Relaxed surfaces of ZnAl (R-3m)

Miller indices refer to the conventional cell with roughly a = 2.8 Å, c = 26.8 Å. A slab's termination, or an adsorbate's site, needn't be the most stable one. Unless it was free, the lattice is the bulk crystal's, which may come from another functional.

A (10-14) slab (8 Al and 8 Zn atoms), relaxed in r2SCAN:
16
Lattice="2.8059 0 0 0 9.5088 0 0 0 20.8169" pbc="T T F"
Zn 0 4.717 6.92
Al 1.403 7.039 6.883
Al 0 0.036 7.015
Zn 1.403 2.472 7.06
Zn 1.403 5.51 9.224
Al 0 7.878 9.211
Al 1.403 0.871 9.319
Zn 0 3.243 9.359
Zn 0 6.266 11.458
Al 1.403 8.638 11.498
Al 0 1.631 11.606
Zn 1.403 3.999 11.593
Zn 1.403 7.037 13.757
Al 0 9.473 13.802
Al 1.403 2.47 13.934
Zn 0 4.792 13.897

A (10-14) slab with Cl added as an adsorbate (16 Al, 1 Cl and 16 Zn atoms), relaxed in r2SCAN with the first 16 atoms held:
33
Lattice="5.6118 0 0 0 9.5088 0 0 0 20.8169" pbc="T T F"
Al 1.403 7.039 5.633
Al 4.209 7.039 5.633
Zn 0 4.717 5.67
Zn 2.806 4.717 5.67
Al 0 0.036 5.765
Al 2.806 0.036 5.765
Zn 1.403 2.472 5.81
Zn 4.209 2.472 5.81
Zn 1.403 5.51 7.974
Zn 4.209 5.51 7.974
Al 0 7.878 7.961
Al 2.806 7.878 7.961
Al 1.403 0.871 8.069
Al 4.209 0.871 8.069
Zn 0 3.243 8.109
Zn 2.806 3.243 8.109
Zn 2.804 6.241 10.191
Zn 5.611 6.241 10.191
Al 1.404 8.649 10.241
Al 4.209 8.65 10.246
Zn 1.407 3.957 10.347
Zn 4.212 3.969 10.332
Al 0.021 1.634 10.371
Al 2.786 1.634 10.372
Zn 1.403 7.016 12.496
Zn 4.21 7.022 12.488
Al 0.011 9.474 12.547
Al 2.799 9.474 12.548
Zn 0.029 4.742 12.625
Zn 2.789 4.742 12.626
Al 4.211 2.477 12.658
Al 1.406 2.459 13.232
Cl 1.406 2.252 15.383

A (10-14) slab with Cl added as an adsorbate (16 Al, 1 Cl and 16 Zn atoms), relaxed in r2SCAN with the first 16 atoms held:
33
Lattice="5.6118 0 0 0 9.5088 0 0 0 20.8169" pbc="T T F"
Al 1.403 7.039 5.633
Al 4.209 7.039 5.633
Zn 0 4.717 5.67
Zn 2.806 4.717 5.67
Al 0 0.036 5.765
Al 2.806 0.036 5.765
Zn 1.403 2.472 5.81
Zn 4.209 2.472 5.81
Zn 1.403 5.51 7.974
Zn 4.209 5.51 7.974
Al 0 7.878 7.961
Al 2.806 7.878 7.961
Al 1.403 0.871 8.069
Al 4.209 0.871 8.069
Zn 0 3.243 8.109
Zn 2.806 3.243 8.109
Zn 0.006 6.252 10.219
Zn 2.795 6.267 10.215
Al 4.237 8.63 10.225
Al 1.405 8.651 10.246
Al 2.784 1.623 10.345
Zn 1.39 3.975 10.326
Zn 4.201 3.97 10.321
Al 0.02 1.584 10.455
Zn 1.409 7.045 12.525
Zn 4.247 7.006 12.53
Al 2.927 9.428 12.479
Al 4.13 2.496 12.617
Zn 2.768 4.789 12.659
Zn 5.593 4.76 12.656
Al 0.061 9.437 12.694
Al 1.363 2.483 12.824
Cl 0.845 1.047 14.751

A (10-14) slab (16 Al and 16 Zn atoms), relaxed in r2SCAN with the first 16 atoms held:
32
Lattice="5.6118 0 0 0 9.5088 0 0 0 20.8169" pbc="T T F"
Al 1.403 7.039 5.633
Al 4.209 7.039 5.633
Zn 0 4.717 5.67
Zn 2.806 4.717 5.67
Al 0 0.036 5.765
Al 2.806 0.036 5.765
Zn 1.403 2.472 5.81
Zn 4.209 2.472 5.81
Zn 1.403 5.51 7.974
Zn 4.209 5.51 7.974
Al 0 7.878 7.961
Al 2.806 7.878 7.961
Al 1.403 0.871 8.069
Al 4.209 0.871 8.069
Zn 0 3.243 8.109
Zn 2.806 3.243 8.109
Zn 0.002 6.263 10.204
Zn 2.804 6.263 10.204
Al 1.403 8.649 10.244
Al 4.209 8.65 10.243
Zn 1.403 4.002 10.334
Zn 4.208 4.003 10.343
Al 2.806 1.631 10.353
Al 5.611 1.631 10.353
Zn 1.404 7.053 12.518
Zn 4.21 7.054 12.516
Al 0.001 9.497 12.564
Al 2.806 9.497 12.564
Al 1.403 2.492 12.676
Al 4.209 2.486 12.684
Zn 2.807 4.797 12.666
Zn 5.61 4.797 12.666
